Relaxed structures: Cmcm YGe3(001) on Fm-3m NaBr(100)

2 cells of YGe3(001) on 5 of NaBr(100), with [100] along [011]; the film is strained by +4.2% and −1.1% in the plane and −0.8% along its normal. The learned potential PET-MAD placed the film on the substrate, for up to three pairs of terminations. DFT then relaxed up to 6 Å on each side of the interface, with the rest of the substrate held and the rest of the film rigid, and the same atoms of each slab alone.

The interface (35 Br, 36 Ge, 35 Na and 12 Y atoms), relaxed in r2SCAN+rVV10:
118
Lattice="4.165 0 0 0 20.8248 0 0 0 44.8" pbc="T T F"
Br 2.084 2.077 7.025
Br 2.084 6.242 7.025
Br 2.084 10.407 7.025
Br 2.084 14.572 7.025
Br 2.084 18.737 7.025
Na 0.003 4.162 7.154
Na 0.003 8.327 7.154
Na 0.003 12.492 7.154
Na 0.003 16.657 7.154
Na 0.003 20.822 7.154
Na 2.091 2.085 10.016
Na 2.091 6.25 10.016
Na 2.091 10.415 10.016
Na 2.091 14.58 10.016
Na 2.091 18.745 10.016
Br 0 4.162 10.053
Br 0 8.327 10.053
Br 0 12.492 10.053
Br 0 16.657 10.053
Br 0 20.822 10.053
Na 0 0 12.986
Br 2.083 2.083 12.986
Na 0 4.165 12.986
Br 2.083 6.247 12.986
Na 0 8.33 12.986
Br 2.083 10.412 12.986
Na 0 12.495 12.986
Br 2.083 14.577 12.986
Na 0 16.66 12.986
Br 2.083 18.742 12.986
Br 0 0 15.931
Na 2.083 2.083 15.931
Br 0 4.165 15.931
Na 2.083 6.247 15.931
Br 0 8.33 15.931
Na 2.083 10.412 15.931
Br 0 12.495 15.931
Na 2.083 14.577 15.931
Br 0 16.66 15.931
Na 2.083 18.742 15.931
Na 0 0 18.876
Br 2.083 2.083 18.876
Na 0 4.165 18.876
Br 2.083 6.247 18.876
Na 0 8.33 18.876
Br 2.083 10.412 18.876
Na 0 12.495 18.876
Br 2.083 14.577 18.876
Na 0 16.66 18.876
Br 2.083 18.742 18.876
Na 2.068 14.607 21.749
Na 2.141 2.065 21.827
Na 1.983 10.415 21.816
Br 4.085 12.454 21.804
Br 0.033 16.649 21.753
Na 2.155 18.684 21.764
Br 0.104 20.819 21.769
Na 2.025 6.233 21.887
Br 4.061 8.366 21.939
Br 4.16 4.127 21.955
Br 1.968 14.647 24.578
Br 2.358 18.611 24.638
Na 0.387 20.496 24.606
Na 3.933 12.747 24.678
Br 1.831 6.285 24.801
Na 0.062 16.604 24.807
Br 2.624 1.7 24.904
Na 3.873 8.313 24.997
Br 1.65 10.584 25.021
Na 3.938 4.314 25.146
Y 3.033 1.257 27.742
Y 1.303 11.473 27.809
Ge 3.371 13.616 27.783
Ge 0.98 3.372 27.871
Ge 0.907 19.848 28.039
Ge 1.151 17.43 28.08
Ge 3.175 6.917 28.153
Ge 3.416 9.319 28.196
Y 1.193 14.85 29.719
Ge 3.267 17.042 29.653
Ge 2.93 19.524 29.666
Y 3.137 4.451 29.816
Ge 1.059 6.604 29.756
Ge 1.397 9.059 29.794
Ge 1.026 1.967 29.86
Ge 3.309 12.331 29.871
Y 3.178 1 31.804
Ge 1.089 3.544 31.804
Ge 3.26 6.728 31.836
Y 1.161 11.411 31.816
Ge 3.242 13.959 31.769
Ge 1.078 17.139 31.806
Ge 1.174 19.587 31.935
Ge 3.171 9.174 31.954
Ge 1.126 6.651 33.526
Ge 3.208 17.063 33.526
Ge 1.129 1.916 33.73
Y 3.208 4.437 33.741
Ge 1.128 9.122 33.681
Ge 3.212 12.328 33.73
Y 1.126 14.849 33.741
Ge 3.21 19.535 33.681
Ge 3.214 9.206 35.592
Ge 1.131 19.619 35.592
Ge 1.127 3.439 35.681
Ge 3.21 13.852 35.681
Y 3.212 1.011 35.795
Ge 3.213 6.73 35.789
Y 1.129 11.423 35.795
Ge 1.131 17.142 35.789
Ge 1.138 8.884 37.276
Ge 3.22 19.296 37.276
Ge 1.129 6.492 37.459
Ge 3.211 16.904 37.459
Y 3.21 4.34 37.615
Y 1.127 14.752 37.615
Ge 1.128 2.19 37.801
Ge 3.211 12.602 37.801

The strained slab of Cmcm YGe3(001) alone (36 Ge and 12 Y atoms), relaxed in r2SCAN+rVV10:
48
Lattice="4.165 0 0 0 20.8248 0 0 0 24" pbc="T T F"
Ge 1.12 3.233 7.012
Ge 3.208 13.646 7.012
Y 3.202 1.123 7.112
Y 1.125 11.535 7.112
Ge 3.203 9.353 7.269
Ge 1.11 19.766 7.269
Ge 3.209 6.953 7.368
Ge 1.131 17.365 7.368
Ge 1.127 6.584 8.948
Ge 1.115 9.064 8.941
Ge 3.216 16.997 8.948
Ge 3.179 19.477 8.94
Y 3.206 4.423 8.977
Y 1.128 14.835 8.977
Ge 1.123 1.934 9.107
Ge 3.209 12.346 9.107
Y 3.208 0.968 11.036
Ge 1.123 3.537 11.013
Ge 3.204 6.708 11.038
Y 1.126 11.38 11.036
Ge 3.207 13.95 11.013
Ge 1.118 17.12 11.038
Ge 3.21 9.153 11.17
Ge 1.132 19.565 11.17
Ge 1.123 6.626 12.747
Ge 3.205 17.038 12.747
Ge 1.125 9.097 12.902
Ge 3.207 19.51 12.902
Ge 1.126 1.891 12.951
Y 3.205 4.412 12.962
Ge 3.209 12.303 12.951
Y 1.123 14.824 12.962
Ge 3.211 9.181 14.813
Ge 1.128 19.594 14.813
Ge 1.124 3.414 14.902
Ge 3.207 13.827 14.902
Y 3.209 0.986 15.016
Ge 3.21 6.705 15.01
Y 1.126 11.398 15.016
Ge 1.127 17.117 15.01
Ge 1.135 8.859 16.497
Ge 3.217 19.271 16.497
Ge 1.126 6.466 16.68
Ge 3.208 16.879 16.68
Y 3.207 4.315 16.836
Y 1.124 14.727 16.836
Ge 1.125 2.165 17.023
Ge 3.208 12.577 17.023
